Relaxed structures from a DFT study of these cases:
- a Si vacancy with added H near the interface of SiO2 on Si(001) (model 3)
- a Si vacancy near the interface of SiO2 on Si(001) (model 3)

They can include metastable forms and reference structures, such as a clean host or a free molecule. Learned potentials proposed many of the starting structures, and made any amorphous part.

A periodic cell (H7O69Si132, charge +2, net moment 1 μB), relaxed in r2SCAN:
208
Lattice="10.8886 0 0 0 10.8886 0 0.5359 0.1607 30.0152" pbc="T T T"
O 2.787 8.202 0.158
O 8.302 2.704 0.256
Si 4.382 4.104 0.6
Si 1.633 7.104 0.577
Si 3.915 9.322 0.602
Si 1.26 1.284 0.69
Si 7.229 1.558 0.75
Si 7.42 7.372 0.746
Si 9.11 9.097 0.71
Si 9.417 3.782 0.817
Si 2.798 5.411 1.843
Si 5.553 8.208 1.941
Si 2.804 0.038 1.966
Si 8.287 5.521 1.975
Si 0.057 8.209 1.965
Si 5.642 2.762 2.052
Si 8.278 10.837 2.097
Si 10.921 2.622 2.17
Si 4.186 6.767 3.249
Si 4.196 1.386 3.327
Si 1.462 4.096 3.316
Si 1.423 9.57 3.33
Si 6.937 4.159 3.39
Si 9.681 6.796 3.376
Si 6.813 9.565 3.405
Si 9.601 1.276 3.499
Si 2.814 8.152 4.644
Si 2.82 2.742 4.701
Si 0.13 5.437 4.744
Si 5.509 5.469 4.732
Si 8.245 8.17 4.707
Si 5.501 0.042 4.771
Si 8.253 2.736 4.767
Si 0.106 10.845 4.82
Si 1.46 1.381 6.088
Si 6.879 1.39 6.12
Si 4.15 4.106 6.095
Si 9.639 4.08 6.097
Si 1.477 6.82 6.078
Si 6.892 6.812 6.077
Si 4.14 9.516 6.058
Si 9.591 9.504 6.125
Si 8.26 5.443 7.443
Si 5.514 8.165 7.432
Si 2.797 10.884 7.438
Si 10.975 2.717 7.474
Si 5.526 2.763 7.462
Si 2.789 5.461 7.496
Si 10.977 8.145 7.463
Si 8.245 10.901 7.488
Si 4.152 1.384 8.764
Si 6.905 4.103 8.827
Si 4.181 6.82 8.839
Si 9.617 6.782 8.822
Si 1.434 9.532 8.806
Si 6.865 9.509 8.803
Si 9.611 1.381 8.86
Si 1.392 4.091 8.854
Si 2.812 2.738 10.147
Si 5.489 10.899 10.105
Si 8.237 2.752 10.236
Si 5.567 5.464 10.204
Si 8.243 8.136 10.161
Si 2.79 8.182 10.184
Si 10.98 10.883 10.195
Si 10.888 5.418 10.267
Si 6.835 1.327 11.479
Si 1.472 1.386 11.511
Si 4.191 4.078 11.507
Si 1.46 6.765 11.53
Si 9.596 9.487 11.507
Si 4.129 9.613 11.504
Si 6.904 6.822 11.608
Si 9.463 4.129 11.74
Si 10.93 8.081 12.848
Si 5.546 8.302 12.809
Si 8.186 10.839 12.815
Si 5.464 2.637 12.857
Si 11.043 2.771 12.864
Si 2.908 5.47 12.889
Si 2.809 10.949 12.944
Si 8.067 5.547 13.287
H 6.38 3.481 13.68
Si 9.602 1.344 14.013
Si 1.406 9.458 14.106
Si 1.579 4.075 14.231
Si 4.303 6.924 14.174
Si 6.898 9.536 14.29
Si 4.196 1.369 14.376
Si 9.675 6.83 14.422
Si 6.054 5.815 15.394
Si 10.894 10.794 15.437
Si 2.834 8.227 15.515
Si 0.285 5.422 15.627
Si 8.631 2.512 15.718
Si 3.11 2.993 15.707
Si 8.306 8.254 15.699
Si 5.607 10.918 15.711
O 1.106 0.94 16.06
Si 4.445 4.639 16.637
Si 10.23 3.702 16.886
Si 1.927 6.563 16.884
Si 4.023 9.649 16.905
Si 7.286 1.096 17.05
Si 9.462 9.771 16.979
O 2.448 2.635 17.22
O 3.278 5.677 17.207
Si 6.948 7.12 17.24
Si 0.942 2.019 17.264
H 3.114 10.572 17.642
O 8.379 10.868 17.566
O 5.221 4.055 17.931
O 10.184 8.967 18.201
O 6.815 1.987 18.318
H 9.828 4.013 18.266
O 1.219 7.102 18.25
Si 5.397 8.521 18.376
O 0.412 1.205 18.548
Si 6.384 3.454 18.866
O 7.665 4.458 18.911
O 9.636 6.448 18.933
Si 10.752 7.637 18.963
Si 8.059 6.036 19.132
O 6.018 9.819 19.19
O 4.795 7.51 19.518
Si 10.968 1.222 20.144
O 5.767 3.274 20.323
O 9.372 1.14 20.462
O 11.149 8.105 20.453
O 4.747 0.846 20.656
O 0.667 2.615 20.673
O 7.757 6.351 20.702
Si 5.686 10.424 20.673
O 0.755 10.763 20.75
O 3.24 2.934 21.016
Si 4.583 7.692 21.128
Si 4.731 2.38 21.186
O 7.082 10.865 21.324
O 1.613 4.976 21.393
Si 10.992 9.418 21.394
O 3.066 7.271 21.476
O 4.913 9.245 21.482
Si 8.639 0.212 21.593
Si 1.78 3.356 21.576
O 9.399 9.67 21.588
O 5.561 6.733 21.972
Si 7.047 6.136 22.159
Si 2.364 6.077 22.315
O 7.005 4.576 22.609
O 5.268 2.521 22.706
O 0.808 9.162 22.811
O 8.79 0.911 23.032
O 1.501 2.847 23.078
O 3.513 5.241 23.095
O 7.766 6.979 23.338
O 1.392 6.694 23.441
Si 6.241 3.499 23.563
H 1.956 3.253 23.823
Si 0.701 8.05 23.977
O 10.065 7.708 24.297
O 7.257 2.557 24.391
Si 8.118 1.188 24.469
O 5.359 4.325 24.645
Si 3.949 5.104 24.636
Si 8.606 7.21 24.701
O 7.194 10.8 24.903
O 2.761 4.211 25.302
O 4.079 6.553 25.325
O 1.394 8.612 25.306
O 9.334 1.411 25.511
O 8.693 5.797 25.511
O 7.974 8.363 25.658
O 5.451 8.819 25.704
Si 6.896 9.549 25.897
H 2.853 10.601 25.898
O 0.762 2.688 26.136
Si 4.565 7.65 26.412
Si 2.175 9.428 26.456
Si 10.166 2.223 26.621
Si 2.039 3.562 26.592
O 9.36 3.591 26.981
Si 8.963 5.168 26.975
O 3.278 8.385 27.072
O 3.116 2.602 27.32
O 5.288 4.146 27.413
O 6.93 10.168 27.409
O 5.427 6.83 27.531
O 1.635 4.76 27.595
O 1.123 9.936 27.59
O 5.377 1.439 27.728
O 10.18 6.018 27.668
O 10.372 1.185 27.865
O 7.614 5.331 27.85
Si 4.564 2.809 27.99
Si 6.028 5.434 28.087
Si 6.149 0.216 28.463
Si 0.569 5.521 28.53
Si 11.021 10.757 28.561
O 9.894 9.738 29.162
O 1.36 6.727 29.272
H 7.662 7.289 29.333
O 5.088 10.187 29.29
O 7.204 0.906 29.478
O 4.396 3.098 29.586
O 10.891 4.466 29.617
H 2.32 2.37 29.7
O 5.753 5.348 29.701
O 0.911 0.322 29.911

A periodic cell (H7O69Si132, charge +3), relaxed in r2SCAN:
208
Lattice="10.8886 0 0 0 10.8886 0 0.5359 0.1607 30.0152" pbc="T T T"
O 2.785 8.206 0.16
O 8.306 2.704 0.258
Si 4.381 4.103 0.578
Si 1.629 7.107 0.557
Si 3.916 9.327 0.587
Si 1.255 1.283 0.667
Si 7.228 1.558 0.73
Si 7.414 7.368 0.727
Si 9.103 9.097 0.687
Si 9.422 3.785 0.802
Si 2.799 5.413 1.841
Si 5.554 8.207 1.936
Si 2.8 0.045 1.96
Si 5.638 2.762 2.048
Si 8.283 5.523 1.971
Si 0.05 8.214 1.961
Si 8.28 10.835 2.094
Si 0.042 2.624 2.163
Si 4.183 6.771 3.238
Si 4.194 1.388 3.318
Si 1.462 4.101 3.309
Si 1.422 9.574 3.315
Si 6.934 4.161 3.377
Si 9.678 6.8 3.367
Si 6.813 9.567 3.397
Si 9.601 1.284 3.482
Si 2.812 8.156 4.648
Si 2.819 2.746 4.704
Si 0.128 5.441 4.743
Si 5.508 5.475 4.732
Si 8.245 8.172 4.711
Si 5.5 0.045 4.771
Si 8.252 2.74 4.769
Si 0.104 10.847 4.819
Si 1.456 1.384 6.083
Si 6.878 1.393 6.115
Si 4.15 4.112 6.09
Si 9.638 4.086 6.093
Si 1.474 6.823 6.074
Si 6.89 6.816 6.076
Si 4.139 9.521 6.055
Si 9.59 9.509 6.121
Si 5.511 8.17 7.439
Si 2.796 10.887 7.443
Si 10.973 2.721 7.481
Si 5.526 2.769 7.468
Si 8.259 5.446 7.451
Si 2.787 5.465 7.503
Si 10.977 8.149 7.47
Si 8.242 10.906 7.495
Si 4.151 1.39 8.763
Si 6.905 4.107 8.831
Si 4.18 6.822 8.842
Si 9.615 6.787 8.824
Si 1.433 9.536 8.809
Si 6.864 9.512 8.805
Si 9.609 1.385 8.863
Si 1.39 4.096 8.857
Si 5.485 10.904 10.112
Si 2.812 2.742 10.157
Si 8.237 2.757 10.248
Si 5.566 5.469 10.214
Si 8.24 8.14 10.17
Si 2.789 8.185 10.193
Si 10.979 10.887 10.203
Si 10.885 5.422 10.277
Si 6.835 1.329 11.483
Si 1.471 1.389 11.518
Si 4.193 4.082 11.514
Si 1.459 6.767 11.537
Si 9.596 9.489 11.512
Si 4.126 9.617 11.51
Si 6.904 6.829 11.617
Si 9.456 4.138 11.753
Si 5.543 8.309 12.818
Si 8.182 10.839 12.823
Si 5.464 2.638 12.867
Si 11.044 2.779 12.871
Si 2.909 5.474 12.902
Si 10.928 8.083 12.858
Si 2.804 10.95 12.955
Si 8.055 5.557 13.299
H 6.388 3.476 13.687
Si 9.611 1.338 14.014
Si 1.406 9.456 14.117
Si 1.581 4.074 14.239
Si 4.304 6.93 14.186
Si 6.899 9.537 14.3
Si 4.197 1.367 14.381
Si 9.676 6.83 14.427
Si 6.055 5.822 15.399
Si 2.833 8.228 15.526
Si 10.898 10.791 15.452
Si 0.288 5.423 15.636
Si 3.115 2.992 15.717
Si 8.309 8.255 15.708
Si 5.606 10.916 15.723
Si 8.675 2.462 15.758
O 1.115 0.943 16.056
Si 4.453 4.636 16.644
Si 10.243 3.702 16.904
Si 1.932 6.561 16.898
Si 4.02 9.649 16.915
Si 9.468 9.764 16.995
Si 7.284 1.077 17.075
O 2.457 2.63 17.227
O 3.284 5.675 17.206
Si 6.952 7.119 17.248
Si 0.953 2.008 17.274
H 3.112 10.575 17.649
O 8.377 10.85 17.586
O 5.232 4.052 17.931
O 10.195 8.956 18.206
O 6.816 1.982 18.329
H 9.837 4.004 18.285
O 1.227 7.093 18.264
Si 5.399 8.522 18.384
O 0.413 1.186 18.545
Si 6.389 3.453 18.876
O 7.673 4.453 18.91
O 9.642 6.441 18.935
Si 10.759 7.629 18.979
Si 8.066 6.03 19.139
O 6.016 9.824 19.189
O 4.796 7.508 19.517
Si 10.972 1.215 20.145
O 5.769 3.276 20.33
O 9.376 1.134 20.459
O 11.15 8.101 20.465
O 4.751 0.847 20.66
O 0.672 2.615 20.653
O 7.757 6.35 20.703
Si 5.687 10.424 20.679
O 0.762 10.76 20.755
O 3.242 2.936 21.014
Si 4.581 7.69 21.13
Si 4.731 2.381 21.192
O 7.087 10.86 21.323
O 1.611 4.977 21.383
Si 10.997 9.418 21.405
O 3.062 7.272 21.472
O 4.916 9.241 21.482
Si 8.643 0.211 21.594
Si 1.779 3.356 21.566
O 9.405 9.671 21.599
O 5.557 6.726 21.968
Si 7.044 6.134 22.159
Si 2.361 6.075 22.308
O 7.008 4.574 22.61
O 5.266 2.522 22.712
O 0.816 9.162 22.821
O 8.789 0.921 23.029
O 1.49 2.844 23.065
O 3.513 5.239 23.086
O 7.757 6.982 23.336
O 1.394 6.688 23.44
Si 6.242 3.501 23.565
H 1.952 3.243 23.809
Si 0.701 8.042 23.978
O 10.063 7.701 24.288
O 7.255 2.559 24.399
Si 8.115 1.19 24.465
O 5.362 4.333 24.645
Si 3.949 5.105 24.626
Si 8.604 7.208 24.693
O 7.192 10.799 24.895
O 2.763 4.207 25.294
O 4.07 6.554 25.321
O 1.383 8.593 25.318
O 9.328 1.406 25.515
O 8.688 5.794 25.505
O 7.978 8.361 25.657
O 5.453 8.817 25.694
Si 6.897 9.545 25.883
H 2.841 10.599 25.878
O 0.759 2.687 26.126
Si 4.564 7.651 26.401
Si 2.174 9.425 26.447
Si 10.164 2.224 26.612
Si 2.037 3.56 26.577
O 9.362 3.592 26.983
Si 8.959 5.166 26.965
O 3.285 8.393 27.072
O 3.108 2.599 27.316
O 5.284 4.145 27.409
O 6.931 10.163 27.4
O 5.425 6.832 27.525
O 1.633 4.758 27.584
O 1.133 9.938 27.594
O 5.377 1.44 27.72
O 10.172 6.021 27.665
O 7.613 5.328 27.849
O 10.375 1.192 27.866
Si 4.559 2.807 27.975
Si 6.026 5.436 28.072
Si 6.15 0.215 28.443
Si 0.568 5.523 28.511
Si 11.021 10.759 28.548
O 9.889 9.737 29.147
O 1.36 6.73 29.258
H 7.652 7.281 29.317
O 5.091 10.192 29.284
O 7.205 0.905 29.466
O 4.391 3.092 29.578
O 10.897 4.477 29.615
H 2.307 2.366 29.671
O 5.751 5.35 29.692
O 0.895 0.314 29.918

A periodic cell (H7O69Si132, charge -2, net moment 1 μB), relaxed in r2SCAN:
208
Lattice="10.8886 0 0 0 10.8886 0 0.5359 0.1607 30.0152" pbc="T T T"
O 2.789 8.197 0.137
O 8.298 2.705 0.233
Si 4.38 4.112 0.635
Si 1.637 7.103 0.605
Si 3.912 9.318 0.62
Si 1.269 1.299 0.725
Si 9.124 9.109 0.742
Si 7.226 1.565 0.773
Si 9.409 3.778 0.829
Si 7.432 7.387 0.767
Si 2.794 5.412 1.849
Si 5.552 8.214 1.945
Si 2.808 0.036 1.971
Si 8.3 5.523 1.966
Si 0.069 8.208 1.97
Si 5.65 2.771 2.055
Si 8.274 10.848 2.099
Si 10.9 2.62 2.181
Si 4.201 1.389 3.338
Si 1.459 4.09 3.329
Si 4.192 6.767 3.269
Si 6.954 4.166 3.4
Si 9.687 6.795 3.384
Si 1.429 9.569 3.353
Si 6.814 9.569 3.416
Si 9.598 1.27 3.53
Si 2.817 8.151 4.649
Si 2.825 2.74 4.704
Si 5.523 5.465 4.729
Si 8.248 8.168 4.704
Si 5.503 0.043 4.777
Si 8.254 2.74 4.771
Si 0.13 5.434 4.75
Si 0.111 10.844 4.827
Si 1.466 1.378 6.102
Si 6.879 1.396 6.131
Si 4.167 4.102 6.095
Si 9.639 4.078 6.112
Si 1.483 6.816 6.09
Si 6.896 6.814 6.09
Si 4.142 9.516 6.072
Si 9.595 9.496 6.133
Si 5.52 8.168 7.441
Si 2.801 10.883 7.448
Si 10.98 2.712 7.477
Si 5.526 2.76 7.472
Si 8.262 5.444 7.455
Si 2.809 5.453 7.482
Si 10.972 8.136 7.469
Si 8.248 10.899 7.48
Si 4.154 1.382 8.787
Si 1.412 4.093 8.838
Si 6.908 4.098 8.845
Si 4.188 6.811 8.847
Si 9.622 6.777 8.846
Si 1.433 9.525 8.816
Si 6.877 9.514 8.813
Si 9.611 1.37 8.865
Si 5.503 10.904 10.12
Si 2.792 2.729 10.158
Si 8.262 2.754 10.239
Si 10.909 5.383 10.25
Si 5.577 5.471 10.216
Si 8.228 8.129 10.178
Si 2.791 8.174 10.189
Si 10.976 10.87 10.205
Si 6.852 1.337 11.497
Si 1.448 1.378 11.543
Si 4.171 4.084 11.502
Si 1.445 6.756 11.531
Si 9.586 9.484 11.527
Si 4.135 9.607 11.511
Si 6.941 6.787 11.645
Si 9.486 4.147 11.732
Si 5.46 2.663 12.845
Si 5.542 8.271 12.799
Si 8.218 10.874 12.843
Si 10.978 2.729 12.892
Si 2.896 5.473 12.899
Si 10.898 8.045 12.862
Si 2.8 10.928 12.945
Si 7.983 5.379 13.317
H 6.378 3.581 13.597
Si 1.391 9.423 14.113
Si 9.54 1.366 14.169
Si 1.548 4.061 14.216
Si 4.293 6.927 14.203
Si 6.883 9.536 14.259
Si 4.205 1.372 14.363
Si 9.615 6.744 14.383
Si 6.018 5.797 15.369
Si 10.897 10.78 15.373
Si 8.294 2.847 15.499
Si 2.817 8.216 15.5
Si 11.118 5.369 15.636
Si 3.109 3.002 15.687
Si 8.288 8.233 15.659
Si 5.658 10.96 15.696
O 1.12 0.882 16.075
Si 4.43 4.67 16.623
Si 10.135 3.574 16.785
Si 1.89 6.537 16.848
Si 7.433 1.213 16.924
Si 4.043 9.665 16.852
Si 9.463 9.772 16.908
Si 0.917 2.029 17.207
O 2.444 2.616 17.193
O 3.218 5.645 17.246
Si 6.902 7.134 17.207
O 8.415 10.891 17.512
H 3.148 10.575 17.625
O 5.188 4.043 17.933
H 9.815 3.961 18.179
O 1.195 7.105 18.23
O 10.142 8.973 18.189
O 6.867 1.98 18.279
Si 5.403 8.536 18.336
O 0.464 1.219 18.556
Si 6.393 3.432 18.797
O 7.641 4.47 18.932
O 9.613 6.447 18.932
Si 10.721 7.639 18.909
Si 8.025 6.054 19.07
O 6.018 9.813 19.216
O 4.767 7.544 19.513
Si 10.964 1.224 20.107
O 5.788 3.227 20.284
O 9.364 1.142 20.448
O 11.12 8.096 20.424
O 4.708 0.827 20.688
O 0.64 2.594 20.733
O 7.742 6.381 20.677
Si 5.673 10.421 20.669
O 0.728 10.763 20.756
O 3.24 2.949 20.994
Si 4.732 2.381 21.141
Si 4.579 7.705 21.107
Si 10.957 9.407 21.348
O 1.604 4.97 21.405
O 7.055 10.896 21.351
O 3.061 7.282 21.493
O 4.918 9.245 21.516
Si 8.625 0.217 21.56
Si 1.783 3.346 21.568
O 9.366 9.664 21.572
O 5.542 6.733 21.971
Si 7.04 6.152 22.112
Si 2.357 6.08 22.305
O 7.009 4.592 22.591
O 5.246 2.548 22.68
O 0.766 9.15 22.782
O 8.801 0.9 23.018
O 1.555 2.852 23.092
O 3.503 5.247 23.1
O 7.755 6.979 23.326
O 1.379 6.688 23.438
Si 6.235 3.511 23.523
H 2.032 3.278 23.811
Si 0.684 8.051 23.95
O 10.056 7.703 24.309
Si 8.119 1.197 24.44
O 7.251 2.56 24.351
O 5.369 4.333 24.629
Si 3.959 5.11 24.629
Si 8.588 7.213 24.686
O 7.193 10.815 24.901
O 2.779 4.22 25.316
O 4.09 6.562 25.316
O 1.391 8.627 25.271
O 9.333 1.436 25.487
O 8.678 5.808 25.513
O 7.96 8.374 25.643
O 5.444 8.835 25.712
Si 6.891 9.566 25.899
H 2.85 10.6 25.89
O 0.763 2.703 26.137
Si 4.563 7.655 26.412
Si 2.159 9.429 26.44
Si 10.162 2.231 26.612
Si 2.042 3.574 26.601
O 9.351 3.6 26.96
Si 8.958 5.178 26.978
O 3.261 8.382 27.051
O 3.114 2.61 27.327
O 5.285 4.151 27.408
O 6.927 10.186 27.406
O 5.423 6.833 27.525
O 1.628 4.779 27.587
O 1.098 9.94 27.555
O 5.368 1.44 27.727
O 10.181 6.019 27.664
O 10.36 1.18 27.838
O 7.604 5.335 27.842
Si 4.565 2.814 28.006
Si 6.02 5.436 28.102
Si 6.143 0.221 28.483
Si 0.564 5.521 28.551
Si 11.023 10.766 28.564
O 9.908 9.754 29.176
O 1.354 6.724 29.283
H 7.678 7.314 29.347
O 5.083 10.178 29.283
O 7.198 0.919 29.477
O 4.409 3.108 29.589
O 10.879 4.441 29.596
O 5.744 5.353 29.701
H 2.333 2.416 29.762
O 0.959 0.358 29.86

A periodic cell (H7O69Si132, charge +1), relaxed in r2SCAN:
208
Lattice="10.8886 0 0 0 10.8886 0 0.5359 0.1607 30.0152" pbc="T T T"
O 2.852 8.143 0.162
O 8.355 2.66 0.254
Si 4.432 4.084 0.626
Si 1.697 7.057 0.626
Si 3.962 9.271 0.642
Si 1.319 1.229 0.712
Si 9.168 9.058 0.748
Si 7.275 1.526 0.778
Si 9.476 3.725 0.836
Si 7.493 7.324 0.777
Si 2.862 5.369 1.863
Si 5.617 8.159 1.946
Si 8.37 5.465 1.977
Si 0.125 8.163 1.975
Si 2.856 10.866 1.985
Si 5.704 2.73 2.054
Si 8.327 10.798 2.1
Si 0.089 2.567 2.176
Si 4.269 1.327 3.333
Si 1.538 4.028 3.326
Si 4.269 6.71 3.273
Si 7.035 4.098 3.406
Si 9.762 6.732 3.385
Si 1.495 9.505 3.365
Si 6.883 9.506 3.417
Si 9.677 1.207 3.514
Si 2.902 2.678 4.698
Si 0.213 5.369 4.744
Si 5.612 5.407 4.721
Si 2.898 8.089 4.652
Si 8.323 8.103 4.696
Si 8.347 2.663 4.774
Si 0.183 10.789 4.822
Si 5.576 10.866 4.775
Si 1.552 1.309 6.094
Si 6.973 1.308 6.128
Si 4.274 4.024 6.071
Si 9.748 3.999 6.112
Si 1.574 6.738 6.082
Si 6.982 6.749 6.087
Si 4.225 9.447 6.08
Si 9.676 9.428 6.113
Si 8.348 5.358 7.426
Si 0.174 8.077 7.433
Si 5.609 8.098 7.449
Si 2.883 10.82 7.445
Si 0.215 2.644 7.492
Si 5.618 2.674 7.456
Si 2.939 5.38 7.451
Si 8.334 10.8 7.482
Si 4.258 1.3 8.785
Si 9.707 1.281 8.834
Si 1.631 3.992 8.829
Si 6.995 4.014 8.819
Si 9.716 6.702 8.778
Si 6.957 9.43 8.844
Si 1.519 9.451 8.794
Si 4.28 6.733 8.852
Si 0.239 5.368 10.095
Si 3.009 2.649 10.241
Si 8.333 2.644 10.19
Si 5.652 5.352 10.215
Si 8.311 7.99 10.16
Si 2.891 8.119 10.172
Si 0.183 10.794 10.178
Si 5.569 10.83 10.15
Si 9.797 4.022 11.437
Si 9.669 9.37 11.445
Si 1.619 1.243 11.513
Si 6.906 1.278 11.531
Si 1.571 6.696 11.499
Si 7.012 6.627 11.643
Si 4.23 9.498 11.55
Si 4.428 3.979 11.686
Si 8.238 10.694 12.733
Si 0.243 2.63 12.756
Si 10.994 8.006 12.792
Si 2.973 5.385 12.885
Si 5.604 8.125 12.854
Si 8.467 5.202 12.961
Si 2.89 10.831 13.011
Si 5.797 2.602 13.189
Si 9.466 1.392 13.864
Si 1.54 4.038 14.144
Si 1.295 9.453 14.139
Si 4.175 6.921 14.239
Si 8.008 3.235 14.331
Si 9.695 6.723 14.282
Si 6.892 9.472 14.275
Si 4.191 1.366 14.49
H 6.651 5.136 15.09
Si 10.657 10.828 15.325
Si 2.589 8.088 15.54
Si 11.032 5.293 15.555
Si 8.261 8.096 15.6
Si 2.897 2.977 15.742
Si 5.609 5.923 15.808
Si 5.495 10.755 15.755
O 0.884 0.86 16.101
Si 9.6 3.572 16.254
Si 4.164 4.542 16.884
Si 3.809 9.531 16.866
Si 9.325 9.676 16.885
Si 1.703 6.408 16.957
Si 0.452 2.104 17.053
O 1.931 2.8 17.123
Si 6.915 7.191 17.308
H 9.005 3.958 17.54
O 2.985 5.532 17.488
H 3.015 10.532 17.637
O 8.205 10.663 17.632
Si 6.719 0.387 17.729
O 4.99 3.798 18.082
O 10.071 8.912 18.123
O 1.058 7.055 18.302
Si 5.335 8.579 18.283
O 6.755 1.866 18.379
O 10.834 1.476 18.453
Si 6.289 3.352 18.912
O 7.494 4.439 18.894
O 9.511 6.404 18.974
Si 10.596 7.625 18.962
O 5.928 10.2 19.005
Si 7.934 6.001 19.158
O 4.943 7.652 19.564
Si 10.814 1.415 20.06
O 5.82 3.23 20.435
O 10.968 8.192 20.43
O 9.272 1.419 20.587
O 0.686 2.735 20.558
O 0.581 10.888 20.551
O 4.559 0.962 20.699
O 7.659 6.288 20.737
Si 5.596 10.638 20.651
O 3.223 3.155 21.034
O 6.999 0.213 21.223
Si 4.631 7.797 21.154
Si 4.651 2.494 21.264
Si 10.851 9.566 21.283
O 1.555 5.137 21.355
O 3.103 7.38 21.428
O 4.949 9.378 21.398
Si 1.716 3.513 21.521
O 9.264 9.847 21.516
Si 8.548 0.404 21.622
O 5.578 6.895 22.081
Si 7.024 6.17 22.229
Si 2.329 6.224 22.277
O 6.898 4.623 22.702
O 0.699 9.366 22.697
O 5.155 2.568 22.794
O 1.382 2.983 23.003
O 8.642 0.984 23.104
O 3.433 5.367 23.097
O 1.349 6.914 23.342
O 7.856 6.987 23.342
Si 6.134 3.546 23.656
H 1.801 3.372 23.78
Si 0.685 8.278 23.899
O 10.075 7.924 24.329
O 7.133 2.599 24.496
Si 8.008 1.234 24.566
Si 3.825 5.168 24.649
O 5.237 4.395 24.692
Si 8.663 7.284 24.721
O 7.101 10.823 24.952
O 1.488 8.87 25.146
O 2.64 4.228 25.248
O 3.95 6.598 25.364
O 8.844 5.876 25.515
O 9.247 1.453 25.574
O 7.928 8.383 25.66
O 5.403 8.813 25.747
Si 6.843 9.551 25.943
H 2.937 10.729 26.034
O 0.732 2.655 26.167
Si 2.177 9.546 26.448
Si 4.485 7.666 26.461
Si 2.007 3.558 26.587
Si 10.123 2.243 26.679
O 9.358 3.644 26.997
Si 8.995 5.23 26.999
O 3.196 8.43 27.079
O 3.139 2.638 27.277
O 5.326 4.131 27.411
O 6.919 10.157 27.445
O 1.037 9.989 27.507
O 1.615 4.773 27.562
O 5.332 6.818 27.559
O 5.364 1.421 27.746
O 7.59 5.427 27.76
O 10.186 6.043 27.762
O 10.311 1.202 27.915
Si 4.576 2.811 27.997
Si 6.017 5.442 28.092
Si 6.146 0.213 28.509
Si 0.594 5.501 28.579
Si 10.997 10.766 28.579
O 9.913 9.717 29.187
O 1.417 6.677 29.314
O 5.099 10.168 29.319
H 7.745 7.246 29.36
O 7.219 0.907 29.487
O 4.412 3.108 29.583
O 10.948 4.39 29.614
H 2.399 2.312 29.729
O 5.805 5.323 29.703
O 0.961 0.303 29.881
